Relaxed structures from a DFT study of atomic F adsorbed on hydroxylated rutile SnO2(110), with 4.7 terminal OH and 4.7 bridging OH per nm²

They can include metastable forms and reference structures, such as a clean host or a free molecule. Learned potentials proposed many of the starting structures, and made any amorphous part.

A slab (FH24O108Sn48, net moment 1 μB), relaxed in r2SCAN+rVV10 with the first 90 atoms held:
181
Lattice="11.7086 0 0 4.0184 10.9974 0 0 0 32" pbc="T T F"
H 0.828 0.143 5.003
H 3.453 1.976 5.006
H 6.062 3.806 5
H 8.692 5.643 5.003
H 11.317 7.475 5.007
H 13.927 9.304 5.001
O 2.922 1.295 5.444
O 5.537 3.125 5.444
O 8.164 4.962 5.444
O 10.786 6.794 5.445
O 13.402 8.622 5.445
O 4.319 10.459 5.444
H 6.565 1.755 5.693
H 9.187 3.588 5.692
H 11.807 5.422 5.694
H 2.718 7.256 5.695
H 5.341 9.089 5.694
H 7.963 10.921 5.693
O 7.095 1.01 6.107
O 9.716 2.843 6.107
O 12.337 4.676 6.109
O 3.249 6.51 6.108
O 5.871 8.343 6.108
O 8.492 10.176 6.108
O 9.669 0.12 7.24
O 12.29 1.953 7.241
O 3.202 3.786 7.242
O 5.824 5.619 7.24
O 8.445 7.452 7.241
O 11.066 9.284 7.242
Sn 2.659 1.777 7.392
Sn 5.279 3.61 7.392
Sn 7.901 5.443 7.391
Sn 10.522 7.275 7.392
Sn 13.143 9.109 7.392
Sn 4.056 10.942 7.392
Sn 8.5 1.793 7.465
Sn 11.122 3.626 7.466
Sn 2.034 5.459 7.466
Sn 4.655 7.292 7.465
Sn 7.277 9.125 7.465
Sn 9.898 10.958 7.466
O 4.719 1.633 7.638
O 7.339 3.466 7.635
O 9.961 5.299 7.638
O 12.582 7.132 7.638
O 3.494 8.965 7.635
O 6.116 10.798 7.637
O 7.262 0.776 8.745
O 9.883 2.609 8.745
O 12.504 4.442 8.746
O 3.417 6.274 8.745
O 6.038 8.107 8.745
O 8.659 9.94 8.746
O 11.658 0.071 9.449
O 2.571 1.904 9.449
O 5.192 3.738 9.449
O 7.813 5.571 9.449
O 10.434 7.403 9.45
O 13.056 9.236 9.45
Sn 1.314 0.911 10.747
O 5.114 1.058 10.712
Sn 3.936 2.744 10.747
O 7.735 2.891 10.712
Sn 6.556 4.577 10.747
O 10.356 4.724 10.713
Sn 9.178 6.41 10.747
O 12.977 6.557 10.713
Sn 11.799 8.243 10.747
O 3.89 8.39 10.713
Sn 14.42 10.076 10.748
O 6.511 10.223 10.714
Sn 7.173 0.904 10.802
Sn 9.794 2.737 10.802
Sn 12.415 4.57 10.802
Sn 3.328 6.403 10.802
Sn 5.949 8.236 10.802
Sn 8.57 10.069 10.803
O 9.226 0.759 10.857
O 11.847 2.592 10.857
O 2.76 4.425 10.857
O 5.381 6.258 10.858
O 8.002 8.091 10.858
O 10.623 9.924 10.857
O 2.657 1.782 12.054
O 5.278 3.615 12.054
O 7.899 5.448 12.054
O 10.52 7.28 12.055
O 13.141 9.114 12.055
O 4.054 10.947 12.054
O 7.124 0.972 12.847
O 9.749 2.805 12.847
O 12.367 4.637 12.847
O 3.28 6.471 12.846
O 5.904 8.305 12.847
O 8.523 10.134 12.849
O 9.643 0.165 14.046
O 11.039 9.328 14.049
Sn 11.697 0.017 14.099
Sn 8.469 1.844 14.145
Sn 2.61 1.85 14.101
O 12.263 1.998 14.056
Sn 5.231 3.681 14.105
O 3.179 3.828 14.052
Sn 7.85 5.516 14.102
O 5.798 5.659 14.053
Sn 10.473 7.347 14.1
O 8.418 7.496 14.059
Sn 13.093 9.182 14.1
Sn 5.845 0.009 14.151
O 4.67 1.696 14.187
O 7.29 3.528 14.19
Sn 11.085 3.678 14.158
O 9.907 5.362 14.181
Sn 13.709 5.509 14.153
O 12.532 7.196 14.185
Sn 4.623 7.343 14.151
O 3.443 9.028 14.185
Sn 7.244 9.18 14.161
O 6.065 10.863 14.179
O 7.204 0.865 15.449
O 12.445 4.521 15.447
O 3.368 6.346 15.446
O 5.987 8.184 15.445
O 9.808 2.697 15.458
O 8.601 10.043 15.463
O 11.618 0.135 16.152
O 2.551 1.953 16.159
O 5.165 3.775 16.166
O 7.775 5.609 16.164
O 10.392 7.458 16.152
O 13.003 9.313 16.154
O 6.462 10.28 17.249
O 10.299 4.777 17.265
O 12.935 6.616 17.259
O 3.841 8.442 17.255
Sn 1.289 0.954 17.434
O 5.106 1.132 17.386
O 7.672 2.924 17.403
Sn 9.148 6.455 17.437
Sn 11.773 8.277 17.434
Sn 14.401 10.11 17.431
Sn 7.15 0.929 17.492
Sn 3.901 2.792 17.454
Sn 9.756 2.803 17.519
Sn 6.521 4.624 17.45
Sn 12.362 4.642 17.504
Sn 3.287 6.46 17.505
Sn 5.901 8.309 17.502
Sn 8.52 10.136 17.53
O 9.229 0.798 17.631
O 11.833 2.628 17.632
O 2.716 4.46 17.623
O 5.367 6.312 17.621
O 7.978 8.123 17.646
O 10.59 9.938 17.616
O 2.686 1.734 18.799
O 5.191 3.741 18.769
O 7.924 5.418 18.807
O 10.555 7.232 18.79
O 13.179 9.068 18.785
O 4.089 10.904 18.791
H 3.213 0.984 19.219
H 11.087 6.486 19.205
H 13.705 8.326 19.206
H 4.62 10.16 19.209
H 8.437 4.695 19.255
O 5.639 8.79 19.45
O 9.6 3.303 19.476
O 12.098 5.118 19.451
O 3.04 6.945 19.45
O 8.206 10.595 19.462
O 7.205 0.939 19.556
H 5.497 3.334 19.633
H 11.533 4.448 19.866
H 2.528 6.262 19.907
H 5.116 8.108 19.895
H 7.674 9.909 19.892
H 9.325 2.574 20.045
H 6.544 1.865 20.332
F 6.087 2.629 20.832

A slab (FH24O108Sn48, net moment 1 μB), relaxed in r2SCAN+rVV10 with the first 90 atoms held:
181
Lattice="11.7086 0 0 4.0184 10.9974 0 0 0 32" pbc="T T F"
H 0.828 0.143 5.003
H 3.453 1.976 5.006
H 6.062 3.806 5
H 8.692 5.643 5.003
H 11.317 7.475 5.007
H 13.927 9.304 5.001
O 2.922 1.295 5.444
O 5.537 3.125 5.444
O 8.164 4.962 5.444
O 10.786 6.794 5.445
O 13.402 8.622 5.445
O 4.319 10.459 5.444
H 6.565 1.755 5.693
H 9.187 3.588 5.692
H 11.807 5.422 5.694
H 2.718 7.256 5.695
H 5.341 9.089 5.694
H 7.963 10.921 5.693
O 7.095 1.01 6.107
O 9.716 2.843 6.107
O 12.337 4.676 6.109
O 3.249 6.51 6.108
O 5.871 8.343 6.108
O 8.492 10.176 6.108
O 9.669 0.12 7.24
O 12.29 1.953 7.241
O 3.202 3.786 7.242
O 5.824 5.619 7.24
O 8.445 7.452 7.241
O 11.066 9.284 7.242
Sn 2.659 1.777 7.392
Sn 5.279 3.61 7.392
Sn 7.901 5.443 7.391
Sn 10.522 7.275 7.392
Sn 13.143 9.109 7.392
Sn 4.056 10.942 7.392
Sn 8.5 1.793 7.465
Sn 11.122 3.626 7.466
Sn 2.034 5.459 7.466
Sn 4.655 7.292 7.465
Sn 7.277 9.125 7.465
Sn 9.898 10.958 7.466
O 4.719 1.633 7.638
O 7.339 3.466 7.635
O 9.961 5.299 7.638
O 12.582 7.132 7.638
O 3.494 8.965 7.635
O 6.116 10.798 7.637
O 7.262 0.776 8.745
O 9.883 2.609 8.745
O 12.504 4.442 8.746
O 3.417 6.274 8.745
O 6.038 8.107 8.745
O 8.659 9.94 8.746
O 11.658 0.071 9.449
O 2.571 1.904 9.449
O 5.192 3.738 9.449
O 7.813 5.571 9.449
O 10.434 7.403 9.45
O 13.056 9.236 9.45
Sn 1.314 0.911 10.747
O 5.114 1.058 10.712
Sn 3.936 2.744 10.747
O 7.735 2.891 10.712
Sn 6.556 4.577 10.747
O 10.356 4.724 10.713
Sn 9.178 6.41 10.747
O 12.977 6.557 10.713
Sn 11.799 8.243 10.747
O 3.89 8.39 10.713
Sn 14.42 10.076 10.748
O 6.511 10.223 10.714
Sn 7.173 0.904 10.802
Sn 9.794 2.737 10.802
Sn 12.415 4.57 10.802
Sn 3.328 6.403 10.802
Sn 5.949 8.236 10.802
Sn 8.57 10.069 10.803
O 9.226 0.759 10.857
O 11.847 2.592 10.857
O 2.76 4.425 10.857
O 5.381 6.258 10.858
O 8.002 8.091 10.858
O 10.623 9.924 10.857
O 2.657 1.782 12.054
O 5.278 3.615 12.054
O 7.899 5.448 12.054
O 10.52 7.28 12.055
O 13.141 9.114 12.055
O 4.054 10.947 12.054
O 7.128 0.973 12.847
O 9.746 2.802 12.849
O 12.367 4.638 12.847
O 3.283 6.472 12.847
O 5.9 8.303 12.847
O 8.523 10.137 12.846
O 12.263 1.997 14.048
O 3.176 3.83 14.046
Sn 11.697 0.016 14.1
O 9.643 0.164 14.058
Sn 2.609 1.85 14.1
Sn 5.231 3.683 14.099
Sn 7.853 5.516 14.101
Sn 13.711 5.51 14.145
O 5.797 5.663 14.057
Sn 10.474 7.347 14.105
O 8.421 7.494 14.053
Sn 13.093 9.182 14.103
O 11.041 9.325 14.053
Sn 5.847 0.011 14.152
O 4.667 1.697 14.185
Sn 8.468 1.848 14.161
O 7.289 3.532 14.179
Sn 11.087 3.675 14.151
O 9.913 5.361 14.187
O 12.532 7.193 14.191
Sn 4.619 7.344 14.158
O 3.441 9.028 14.18
Sn 7.243 9.175 14.153
O 6.066 10.862 14.184
O 7.211 0.853 15.445
O 12.447 4.53 15.448
O 5.979 8.187 15.447
O 8.61 10.012 15.446
O 9.825 2.711 15.463
O 3.342 6.363 15.457
O 11.616 0.127 16.152
O 2.518 1.981 16.154
O 5.152 3.801 16.151
O 7.793 5.619 16.159
O 10.407 7.441 16.167
O 13.017 9.275 16.164
O 7.686 2.948 17.249
O 5.065 1.111 17.255
O 3.833 8.443 17.264
O 6.469 10.281 17.259
Sn 1.289 0.946 17.434
Sn 3.916 2.779 17.43
Sn 6.531 4.62 17.434
O 10.348 4.798 17.385
O 12.914 6.59 17.404
Sn 14.39 10.121 17.437
Sn 7.125 0.977 17.502
Sn 9.743 2.805 17.531
Sn 12.392 4.596 17.491
Sn 3.29 6.469 17.519
Sn 9.143 6.458 17.454
Sn 5.896 8.308 17.505
Sn 11.763 8.291 17.451
Sn 8.53 10.127 17.505
O 9.201 0.792 17.645
O 11.814 2.606 17.619
O 2.763 4.464 17.629
O 5.367 6.294 17.632
O 7.959 8.126 17.623
O 10.609 9.978 17.622
O 2.694 1.737 18.785
O 5.312 3.572 18.791
O 7.928 5.401 18.799
O 10.434 7.406 18.77
O 13.167 9.083 18.807
O 4.089 10.898 18.79
H 3.221 0.995 19.206
H 5.844 2.829 19.209
H 8.455 4.651 19.22
H 4.621 10.151 19.204
H 13.682 8.36 19.254
O 6.864 1.458 19.45
O 9.429 3.262 19.462
O 3.136 6.97 19.476
O 5.632 8.783 19.451
O 8.283 10.611 19.45
O 12.445 4.604 19.554
H 10.735 6.994 19.633
H 6.34 0.776 19.895
H 8.895 2.576 19.89
H 5.066 8.114 19.866
H 7.771 9.928 19.907
H 2.859 6.243 20.045
H 11.767 5.517 20.336
F 11.302 6.275 20.836

A slab (FH24O108Sn48, net moment 1 μB), relaxed in r2SCAN+rVV10 with the first 90 atoms held:
181
Lattice="11.7086 0 0 4.0184 10.9974 0 0 0 32" pbc="T T F"
H 0.828 0.143 5.003
H 3.453 1.976 5.006
H 6.062 3.806 5
H 8.692 5.643 5.003
H 11.317 7.475 5.007
H 13.927 9.304 5.001
O 2.922 1.295 5.444
O 5.537 3.125 5.444
O 8.164 4.962 5.444
O 10.786 6.794 5.445
O 13.402 8.622 5.445
O 4.319 10.459 5.444
H 6.565 1.755 5.693
H 9.187 3.588 5.692
H 11.807 5.422 5.694
H 2.718 7.256 5.695
H 5.341 9.089 5.694
H 7.963 10.921 5.693
O 7.095 1.01 6.107
O 9.716 2.843 6.107
O 12.337 4.676 6.109
O 3.249 6.51 6.108
O 5.871 8.343 6.108
O 8.492 10.176 6.108
O 9.669 0.12 7.24
O 12.29 1.953 7.241
O 3.202 3.786 7.242
O 5.824 5.619 7.24
O 8.445 7.452 7.241
O 11.066 9.284 7.242
Sn 2.659 1.777 7.392
Sn 5.279 3.61 7.392
Sn 7.901 5.443 7.391
Sn 10.522 7.275 7.392
Sn 13.143 9.109 7.392
Sn 4.056 10.942 7.392
Sn 8.5 1.793 7.465
Sn 11.122 3.626 7.466
Sn 2.034 5.459 7.466
Sn 4.655 7.292 7.465
Sn 7.277 9.125 7.465
Sn 9.898 10.958 7.466
O 4.719 1.633 7.638
O 7.339 3.466 7.635
O 9.961 5.299 7.638
O 12.582 7.132 7.638
O 3.494 8.965 7.635
O 6.116 10.798 7.637
O 7.262 0.776 8.745
O 9.883 2.609 8.745
O 12.504 4.442 8.746
O 3.417 6.274 8.745
O 6.038 8.107 8.745
O 8.659 9.94 8.746
O 11.658 0.071 9.449
O 2.571 1.904 9.449
O 5.192 3.738 9.449
O 7.813 5.571 9.449
O 10.434 7.403 9.45
O 13.056 9.236 9.45
Sn 1.314 0.911 10.747
O 5.114 1.058 10.712
Sn 3.936 2.744 10.747
O 7.735 2.891 10.712
Sn 6.556 4.577 10.747
O 10.356 4.724 10.713
Sn 9.178 6.41 10.747
O 12.977 6.557 10.713
Sn 11.799 8.243 10.747
O 3.89 8.39 10.713
Sn 14.42 10.076 10.748
O 6.511 10.223 10.714
Sn 7.173 0.904 10.802
Sn 9.794 2.737 10.802
Sn 12.415 4.57 10.802
Sn 3.328 6.403 10.802
Sn 5.949 8.236 10.802
Sn 8.57 10.069 10.803
O 9.226 0.759 10.857
O 11.847 2.592 10.857
O 2.76 4.425 10.857
O 5.381 6.258 10.858
O 8.002 8.091 10.858
O 10.623 9.924 10.857
O 2.657 1.782 12.054
O 5.278 3.615 12.054
O 7.899 5.448 12.054
O 10.52 7.28 12.055
O 13.141 9.114 12.055
O 4.054 10.947 12.054
O 7.124 0.974 12.848
O 9.744 2.803 12.845
O 12.369 4.639 12.844
O 3.285 6.472 12.849
O 5.897 8.303 12.849
O 8.522 10.139 12.848
O 12.262 1.996 14.047
O 3.177 3.831 14.047
O 8.419 7.494 14.049
O 11.04 9.329 14.049
Sn 11.695 0.015 14.098
O 9.641 0.165 14.055
Sn 2.609 1.851 14.099
Sn 5.231 3.684 14.101
Sn 11.087 3.676 14.141
Sn 7.852 5.518 14.105
Sn 13.713 5.513 14.147
O 5.797 5.663 14.06
Sn 10.472 7.349 14.102
Sn 13.091 9.181 14.103
Sn 5.846 0.013 14.157
O 4.668 1.698 14.185
Sn 8.465 1.847 14.154
O 7.289 3.533 14.186
O 9.912 5.361 14.187
O 12.531 7.194 14.186
Sn 4.618 7.344 14.165
O 3.44 9.028 14.181
Sn 7.242 9.175 14.153
O 6.064 10.863 14.187
O 12.447 4.525 15.438
O 8.608 10.014 15.448
O 7.209 0.864 15.453
O 9.82 2.711 15.451
O 3.344 6.359 15.466
O 5.985 8.181 15.451
O 11.61 0.124 16.148
O 2.526 1.979 16.151
O 5.154 3.804 16.158
O 7.791 5.626 16.169
O 10.399 7.455 16.155
O 13.011 9.277 16.161
O 5.064 1.117 17.259
O 7.7 2.96 17.295
O 3.839 8.446 17.256
O 6.468 10.278 17.256
Sn 1.292 0.94 17.421
Sn 3.911 2.785 17.437
Sn 6.527 4.628 17.442
O 10.345 4.798 17.364
O 12.9 6.579 17.369
Sn 14.387 10.118 17.435
Sn 7.124 0.981 17.513
Sn 9.751 2.802 17.508
Sn 12.39 4.603 17.478
Sn 3.276 6.475 17.536
Sn 9.155 6.469 17.458
Sn 5.896 8.306 17.509
Sn 11.757 8.292 17.455
Sn 8.528 10.133 17.507
O 11.82 2.602 17.577
O 2.744 4.462 17.648
O 7.964 8.13 17.639
O 10.604 9.982 17.628
O 9.203 0.8 17.652
O 5.356 6.295 17.659
O 2.685 1.736 18.783
O 5.313 3.572 18.794
O 7.928 5.417 18.807
O 10.468 7.367 18.782
O 13.172 9.083 18.795
O 4.087 10.906 18.786
H 3.212 0.996 19.206
H 5.843 2.827 19.212
H 8.452 4.69 19.239
H 13.709 8.345 19.218
H 4.615 10.161 19.206
O 6.855 1.453 19.459
O 9.585 3.288 19.471
H 11.029 6.834 19.471
O 3.048 6.991 19.472
O 5.633 8.792 19.454
O 8.273 10.622 19.451
O 12.301 4.374 19.561
H 11.385 4.13 19.825
H 6.319 0.772 19.893
H 2.41 6.425 19.936
H 5.092 8.12 19.895
H 7.766 9.936 19.909
H 9.137 2.594 19.974
F 12.023 6.254 20.277
